Relaxed structures from a DFT study of a C dangling bond (backed by three Si) near the interface of Al2O3 on 4H-SiC(0001)

They can include metastable forms and reference structures, such as a clean host or a free molecule. Learned potentials proposed many of the starting structures, and made any amorphous part.

A periodic cell (Al100C150H7O162Si150, net moment 1 μB), relaxed in HSE06:
569
Lattice="10.6706 11.0892 0 -11.5242 11.0892 0 0.2194 0.2714 24.2736" pbc="T T T"
C -3.358 11.878 0.127
C 7.739 11.878 0.127
C -0.782 3.074 0.228
C -3.793 3.738 0.218
C -4.622 6.648 0.23
C 0.426 8.2 0.21
C -5.522 9.619 0.187
C 5.575 9.618 0.185
C -1.208 14.163 0.224
C -4.228 14.82 0.218
C -7.254 15.518 0.184
C 3.848 15.519 0.184
C -5.054 17.736 0.226
C 0.004 19.288 0.207
C -2.856 19.995 0.248
C 0.046 0.084 0.29
C -7.677 7.509 0.282
C 3.418 7.509 0.282
C -2.43 8.904 0.257
C -8.52 10.47 0.274
C 2.578 10.472 0.275
C -0.381 11.17 0.29
C -6.362 12.596 0.323
C 4.738 12.599 0.323
C 2.204 2.328 0.375
C 1.28 5.228 0.37
C -1.647 5.971 0.432
C 1.78 13.418 0.374
C 0.86 16.317 0.376
C -2.078 17.044 0.542
Si -2.501 2.513 0.797
Si -6.367 6.183 0.774
Si 4.726 6.182 0.771
Si -4.213 8.393 0.798
Si 6.884 8.392 0.793
Si -5.05 11.345 0.81
Si 6.048 11.345 0.81
Si -2.927 13.602 0.796
Si 0.449 1.832 0.888
Si -3.375 5.441 0.909
Si 1.692 7.007 0.871
Si -7.186 9.202 0.908
Si 3.91 9.202 0.907
Si -10.233 9.892 0.885
Si 0.865 9.89 0.888
Si -2.107 10.672 0.86
Si 8.99 10.674 0.857
Si 0.024 12.92 0.881
Si -5.931 14.347 0.852
Si 5.173 14.351 0.851
Si -3.816 16.521 0.893
Si 1.269 18.096 0.874
Si 2.624 4.046 1.006
Si -1.193 7.692 0.992
Si -8.046 12.151 0.989
Si 3.054 12.153 0.989
Si 2.204 15.135 1.008
Si -1.618 18.784 0.97
Si -0.401 4.733 1.058
Si -0.814 15.806 1.065
C -2.505 2.514 2.728
C -6.369 6.218 2.71
C 4.727 6.218 2.708
C -4.199 8.431 2.717
C 6.9 8.431 2.712
C -5.063 11.379 2.729
C 6.035 11.378 2.728
C -2.931 13.603 2.727
C 0.484 1.797 2.781
C -3.372 5.464 2.793
C 1.742 6.96 2.777
C -1.223 7.7 2.846
C -7.215 9.199 2.781
C 3.883 9.198 2.78
C -10.19 9.918 2.776
C 0.908 9.917 2.779
C -2.082 10.66 2.757
C 9.016 10.661 2.755
C -8.06 12.14 2.832
C 3.039 12.14 2.832
C 0.058 12.884 2.778
C -5.931 14.35 2.755
C 5.17 14.351 2.755
C -3.8 16.551 2.792
C 1.317 18.05 2.778
C -1.65 18.786 2.838
C 2.609 4.018 2.851
C -0.387 4.734 2.888
C 2.186 15.106 2.853
C -0.807 15.818 2.898
Si -1.235 1.296 3.395
Si -2.108 4.227 3.435
Si -5.086 4.989 3.391
Si 3.039 5.753 3.417
Si -2.944 7.197 3.409
Si -5.919 7.941 3.36
Si 5.179 7.941 3.358
Si -8.917 8.685 3.413
Si 2.18 8.684 3.413
Si -0.804 9.434 3.419
Si -3.788 10.155 3.379
Si 7.31 10.154 3.377
Si -6.76 10.904 3.416
Si 4.338 10.903 3.416
Si -9.776 11.64 3.42
Si 1.323 11.639 3.42
Si -1.661 12.385 3.394
Si -4.639 13.11 3.367
Si 6.46 13.11 3.367
Si -7.62 13.871 3.438
Si 3.482 13.871 3.438
Si -2.534 15.315 3.433
Si -5.517 16.077 3.389
Si 2.614 16.842 3.419
Si -3.37 18.285 3.403
Si -1.231 20.524 3.415
Si 0.903 3.504 3.464
Si 0.054 6.472 3.463
Si 0.483 14.587 3.467
Si -0.372 17.56 3.461
C -1.232 1.296 5.294
C 0.908 3.504 5.337
C -2.095 4.239 5.319
C 3.04 5.737 5.309
C 0.054 6.467 5.337
C -2.943 7.205 5.3
C -5.924 7.943 5.27
C 5.174 7.943 5.268
C -8.913 8.682 5.305
C 2.185 8.681 5.305
C -0.802 9.434 5.306
C -3.791 10.157 5.279
C 7.306 10.156 5.277
C -6.774 10.902 5.301
C 4.323 10.901 5.301
C -9.769 11.639 5.307
C 1.329 11.639 5.307
C -1.658 12.385 5.294
C -4.646 13.114 5.275
C 6.452 13.113 5.275
C -7.627 13.862 5.319
C 3.472 13.862 5.319
C 0.483 14.591 5.34
C -2.522 15.328 5.318
C -5.508 16.081 5.287
C 5.589 16.081 5.288
C 2.614 16.826 5.31
C -0.373 17.556 5.336
C -3.37 18.294 5.296
C -1.229 20.522 5.303
Si 0.476 1.778 5.937
Si 2.617 4.008 5.939
Si -0.382 4.738 5.945
Si -3.373 5.482 5.924
Si -6.35 6.226 5.925
Si 4.747 6.227 5.923
Si 1.761 6.96 5.946
Si -1.235 7.706 5.928
Si -4.223 8.437 5.917
Si 6.875 8.437 5.915
Si -7.202 9.174 5.921
Si 3.896 9.174 5.921
Si 0.906 9.913 5.931
Si -2.089 10.66 5.918
Si 9.008 10.659 5.917
Si -5.068 11.389 5.913
Si 6.03 11.389 5.912
Si -8.059 12.132 5.926
Si 3.04 12.132 5.926
Si 0.05 12.866 5.939
Si -2.948 13.606 5.926
Si 8.149 13.606 5.927
Si -5.914 14.355 5.919
Si 5.184 14.355 5.92
Si 2.192 15.097 5.94
Si -0.808 15.826 5.944
Si -3.799 16.571 5.922
Si 1.334 18.049 5.945
Si -1.662 18.794 5.926
Si 0.479 21.002 5.931
C 0.481 1.777 7.819
C 2.617 4.004 7.823
C -0.38 4.737 7.826
C -3.362 5.488 7.804
C 4.749 6.226 7.812
C 1.76 6.951 7.828
C -1.233 7.708 7.804
C -4.226 8.438 7.804
C 6.871 8.438 7.802
C -7.208 9.176 7.816
C 3.89 9.176 7.815
C 0.91 9.905 7.814
C -2.091 10.661 7.802
C 9.007 10.661 7.801
C -5.078 11.386 7.798
C 6.02 11.386 7.797
C -8.059 12.135 7.807
C 3.039 12.134 7.808
C 0.055 12.865 7.82
C -2.952 13.608 7.814
C 8.145 13.608 7.814
C -5.911 14.36 7.805
C 5.187 14.36 7.806
C 2.191 15.093 7.824
C -0.806 15.826 7.825
C -3.789 16.578 7.803
C 4.322 17.315 7.813
C 1.333 18.04 7.828
C -1.66 18.797 7.802
C 0.483 20.994 7.814
Si -0.814 3.003 8.435
Si -1.658 5.989 8.443
Si 0.474 8.179 8.45
Si -2.521 8.934 8.436
Si 8.577 8.934 8.435
Si -0.374 11.133 8.433
Si -3.384 11.88 8.438
Si 7.714 11.88 8.437
Si -6.347 12.631 8.422
Si 4.751 12.631 8.422
Si -9.331 13.367 8.446
Si 1.767 13.367 8.447
Si -1.241 14.092 8.435
Si -7.195 15.587 8.438
Si 3.902 15.587 8.439
Si -2.085 17.078 8.442
Si 0.047 19.268 8.449
Si -0.801 22.222 8.432
Si 1.33 5.226 8.46
Si -4.638 6.712 8.452
Si 3.465 7.452 8.453
Si -5.501 9.664 8.456
Si 5.597 9.664 8.456
Si -8.487 10.415 8.45
Si 2.611 10.415 8.45
Si -4.21 14.869 8.454
Si 6.887 14.869 8.455
Si 0.903 16.315 8.46
Si -5.064 17.801 8.451
Si 3.038 18.541 8.453
C -0.827 2.989 10.313
C -1.641 6.006 10.313
C -4.632 6.708 10.335
C 3.455 7.447 10.349
C 0.482 8.166 10.342
C -2.526 8.942 10.312
C 8.571 8.941 10.312
C -0.37 11.119 10.315
C -3.407 11.875 10.333
C 7.69 11.874 10.333
C -6.347 12.645 10.293
C 4.75 12.645 10.293
C -1.254 14.078 10.313
C -7.194 15.581 10.331
C 3.903 15.581 10.332
C -2.068 17.095 10.312
C -5.059 17.797 10.334
C 3.028 18.536 10.349
C 0.055 19.256 10.342
C -0.797 22.208 10.314
C 1.328 5.208 10.365
C -5.513 9.657 10.361
C 5.585 9.657 10.36
C -8.488 10.429 10.355
C 2.61 10.429 10.355
C -9.326 13.373 10.355
C 1.772 13.373 10.356
C -4.199 14.892 10.368
C 6.898 14.892 10.37
C 0.901 16.297 10.366
Si 0.474 1.764 10.896
Si 2.628 4.007 10.944
Si -0.412 4.728 10.938
Si 4.764 6.224 10.938
Si 0.907 9.884 10.948
Si -2.1 10.659 10.902
Si 8.997 10.659 10.902
Si 0.047 12.854 10.896
Si -2.969 13.596 10.896
Si 8.128 13.595 10.895
Si -5.899 14.359 10.915
Si 5.198 14.359 10.917
Si 2.201 15.096 10.945
Si -0.839 15.817 10.939
Si 4.337 17.313 10.939
Si 0.48 20.974 10.949
Si -3.312 5.549 11.031
Si 1.752 6.924 10.964
Si -1.241 7.728 10.956
Si -4.224 8.425 10.992
Si 6.874 8.425 10.992
Si -7.221 9.169 10.953
Si 3.876 9.169 10.953
Si -5.122 11.386 10.975
Si 5.975 11.386 10.975
Si -8.034 12.16 10.956
Si 3.064 12.16 10.957
Si -3.738 16.639 11.031
Si 1.325 18.013 10.964
Si -1.668 18.817 10.956
H 0.498 1.717 12.371
H 4.735 6.197 12.429
H 0.07 12.807 12.371
H 4.308 17.287 12.43
O -0.528 4.66 12.519
O -2.022 10.739 12.535
O 9.075 10.738 12.535
O -0.956 15.75 12.521
O 2.789 4.024 12.624
O 1.836 6.878 12.626
O -1.352 7.905 12.608
O -4.187 8.292 12.589
O 6.911 8.292 12.589
O -7.345 9.262 12.605
O 3.753 9.262 12.604
O 0.887 9.685 12.592
O -5.351 11.434 12.604
O 5.747 11.436 12.604
O -7.886 12.255 12.633
O 3.21 12.254 12.634
O -3.086 13.533 12.558
O 8.011 13.532 12.558
O -5.903 14.287 12.587
O 5.192 14.286 12.589
O 2.361 15.113 12.626
O 1.409 17.968 12.627
O -1.779 18.994 12.608
O 0.461 20.774 12.592
O -3.102 5.722 12.658
O -3.529 16.811 12.658
Al -2.986 7.432 13.548
Al -6.854 10.833 13.469
Al 4.244 10.832 13.47
Al -7.487 14.008 13.547
Al 3.607 14.006 13.549
Al -3.414 18.52 13.549
Al -1.732 4.092 13.662
Al 2.01 8.491 13.668
Al -0.936 9.44 13.682
Al -1.961 12.134 13.746
Al 9.135 12.132 13.746
Al 6.482 13.455 13.749
Al -2.159 15.184 13.665
Al 1.584 19.581 13.668
Al -1.364 20.528 13.683
Al -4.613 13.458 13.75
Al 2.554 5.421 13.93
Al 2.126 16.509 13.932
O -0.768 2.611 14.134
O -1.195 13.702 14.137
O -0.626 11.118 14.408
O 10.468 11.116 14.41
O -3.353 3.775 14.582
O -2.4 8.909 14.611
O -8.379 10.138 14.595
O 2.717 10.139 14.593
O -3.567 12.12 14.599
O 7.528 12.119 14.599
O -6.378 13.056 14.634
O 4.716 13.052 14.636
O -3.779 14.866 14.584
O -2.826 19.995 14.613
O 3.937 4.398 14.726
O 2.873 7.083 14.722
O 3.507 15.485 14.729
O 2.446 18.172 14.723
O 0.476 8.784 14.771
O 0.051 19.876 14.773
Al -10.017 11.031 14.874
Al 1.082 11.035 14.874
O -9.51 12.745 14.891
O 1.589 12.749 14.892
O 1.269 4.541 14.955
O 0.841 15.632 14.957
Al 0.705 2.79 15.059
O -1.323 5.211 15.053
O -5.958 10.486 15.14
O 5.142 10.477 15.135
Al 0.278 13.881 15.063
O -1.751 16.302 15.058
O -3.458 6.822 15.235
O -3.887 17.91 15.237
Al -3.131 5.14 15.717
Al -3.56 16.23 15.723
Al -4.415 11.19 15.778
Al 6.678 11.188 15.776
Al 0.147 5.482 15.976
Al -0.281 16.573 15.98
Al -7.284 9.622 16.064
Al 3.815 9.62 16.061
Al -2.945 8.386 16.216
Al -6.784 12.465 16.237
Al 4.308 12.469 16.242
Al -3.372 19.473 16.219
Al -7.084 15.479 16.414
Al 4.01 15.479 16.417
Al 2.836 7.164 16.48
Al 2.408 18.255 16.481
O -0.143 2.393 16.64
O 0.969 6.892 16.612
Al 0.372 8.621 16.598
O -10.521 10.671 16.625
O 0.577 10.671 16.624
O -0.568 13.483 16.645
O 0.542 17.984 16.614
Al -0.056 19.712 16.601
O -6.574 8.013 16.823
O 4.524 8.012 16.823
O -8.793 8.885 16.847
O 2.304 8.884 16.843
O -5.298 15.465 16.758
O 5.795 15.463 16.759
O -3.734 10.019 16.893
O 7.362 10.018 16.891
O -5.126 12.475 16.892
O 5.968 12.475 16.892
O -7.633 11.126 17.026
O 3.466 11.123 17.022
O -7.478 13.86 17.131
O 3.613 13.862 17.138
O -1.393 8.463 17.151
O -1.82 19.55 17.155
O -2.213 5.07 17.317
O 3.249 5.535 17.261
O -2.638 16.163 17.325
O 2.82 16.626 17.265
Al 0.231 0.945 17.563
O 0.347 4.706 17.634
Al -0.194 12.033 17.566
O -0.08 15.797 17.637
O -3.809 7.452 17.71
Al -4.678 14.039 17.696
Al 6.419 14.039 17.695
O -4.234 18.541 17.715
Al -1.061 3.572 17.754
Al -1.488 14.664 17.758
Al -9.182 10.44 17.859
Al 1.918 10.44 17.855
O -2.997 13.721 18.09
O 8.1 13.721 18.09
Al -5.471 7.787 18.2
Al 5.626 7.787 18.201
Al 1.879 5.166 18.413
Al -2.463 6.48 18.36
O -9.685 12.184 18.382
O 1.415 12.18 18.382
Al 1.451 16.257 18.418
Al -2.885 17.573 18.37
O -1.444 11.234 18.544
O 9.652 11.234 18.541
O 0.579 9.064 18.628
Al -8.25 13.197 18.573
Al 2.841 13.201 18.582
O 0.153 20.155 18.628
Al -3.972 10.316 18.68
Al 7.124 10.318 18.677
O -5.551 9.486 18.889
O 5.546 9.486 18.888
Al -1.201 9.068 18.977
Al -1.627 20.162 18.981
O -0.471 2.625 19.241
O 2.373 3.551 19.201
O -0.9 13.718 19.247
O 1.938 14.643 19.212
O -8.399 9.99 19.349
O 2.701 9.984 19.343
O -1.284 7.241 19.421
Al -2.378 12.554 19.401
Al 8.72 12.554 19.4
O -5.363 14.554 19.363
O 5.733 14.553 19.362
O -1.711 18.336 19.434
O -5.739 6.464 19.515
O 5.357 6.464 19.515
O -4.154 11.904 19.549
O 6.94 11.906 19.548
O -6.927 12.277 19.483
O 4.167 12.277 19.485
O -2.906 9.309 19.614
O 8.19 9.315 19.612
O 1.694 6.429 19.682
Al -6.79 10.468 19.677
Al 4.306 10.468 19.675
O 1.266 17.522 19.687
O -2.968 5.516 19.767
Al 1.778 8.421 19.842
O -3.394 16.61 19.777
Al 1.351 19.51 19.842
Al -4.625 5.12 19.948
Al -5.052 16.211 19.948
Al 1.008 2.838 20.118
Al 0.571 13.939 20.136
Al -5.611 13.145 20.457
Al 5.488 13.142 20.455
O -7.725 8.123 20.62
O 3.368 8.12 20.623
Al -1.671 6.295 20.926
Al -2.103 17.395 20.947
O -0.893 9.699 20.968
O -1.318 20.795 20.959
Al -6.671 6.889 21.061
Al 4.425 6.887 21.062
O -10.01 12.459 21.051
O 1.084 12.465 21.057
O 0.68 4.178 21.2
O -1.913 12.246 21.205
O 9.184 12.247 21.205
O 0.235 15.282 21.21
Al 1.503 5.811 21.428
Al -2.585 9.191 21.414
Al 8.514 9.202 21.41
O -6.592 10.321 21.441
O 4.504 10.321 21.439
Al 1.079 16.903 21.433
O 1.365 9.097 21.525
Al -0.376 11.354 21.501
Al 10.722 11.355 21.502
O 0.937 20.174 21.529
O 3.42 5.469 21.61
O -7.108 13.644 21.614
O 3.992 13.645 21.612
O 2.997 16.559 21.609
O -0.076 6.847 21.733
O -2.82 7.402 21.714
O -0.504 17.928 21.748
O -3.252 18.51 21.717
O -4.652 5.149 21.785
O -4.321 13.434 21.792
O 6.774 13.432 21.793
O -5.086 16.241 21.785
O -5.373 7.874 21.86
O 5.72 7.875 21.86
O -1.852 4.699 22.02
Al -8.075 9.326 22.049
Al 3.023 9.328 22.049
O -3.837 10.36 21.973
O 7.258 10.364 21.972
O -2.298 15.819 22.048
Al -8.546 12.532 22.137
Al 2.556 12.534 22.136
Al -3.271 12.033 22.384
Al 7.825 12.034 22.384
Al -3.442 3.96 22.524
Al -0.014 8.533 22.53
Al -5.352 9.593 22.495
Al 5.744 9.593 22.493
Al -3.877 15.053 22.528
Al -0.44 19.605 22.534
Al -4.213 6.786 22.575
Al -7.587 15.153 22.626
Al 3.515 15.154 22.626
Al -4.639 17.879 22.573
Al -0.259 4.217 22.743
Al -0.704 15.356 22.757
O -8.34 10.961 23.048
O 2.758 10.964 23.049
O -7.566 8.058 23.146
O 3.528 8.059 23.146
O -1.746 9.141 23.133
O -2.163 20.251 23.127
O 2.608 2.815 23.195
O 1.222 5.265 23.231
O -0.046 11.42 23.152
O -11.136 11.456 23.152
O 2.187 13.905 23.195
O 0.807 16.36 23.237
H -6.169 12.864 23.503
H 4.932 12.866 23.503
H -1.376 6.29 23.618
